Relaxed surfaces of IrPSe (Pca21)

Miller indices refer to the conventional cell with roughly a = 5.8 Å, b = 5.9 Å, c = 5.8 Å. A slab's termination, or an adsorbate's site, needn't be the most stable one. Unless it was free, the lattice is the bulk crystal's, which may come from another functional.

A (010) slab (8 Ir, 8 P and 8 Se atoms), relaxed in r2SCAN+rVV10:
24
Lattice="5.791 0 0 0 5.8111 0 0 0 24.3868" pbc="T T F"
Se 0.631 0.624 7.082
Se 3.527 2.282 7.082
Ir 5.759 2.961 7.988
Ir 2.863 5.756 7.988
P 2.191 3.565 8.498
P 5.087 5.152 8.498
P 2.177 0.681 9.995
P 5.073 2.224 9.995
Ir 0.007 0.091 10.606
Ir 2.903 2.815 10.606
Se 0.62 3.569 11.364
Se 3.516 5.148 11.364
Se 0.62 0.663 13.022
Se 3.516 2.242 13.022
Ir 0.007 2.996 13.781
Ir 2.903 5.721 13.781
P 2.177 3.587 14.392
P 5.073 5.13 14.392
P 2.191 0.659 15.888
P 5.087 2.246 15.888
Ir 5.759 0.055 16.399
Ir 2.863 2.851 16.399
Se 0.631 3.529 17.305
Se 3.527 5.187 17.305
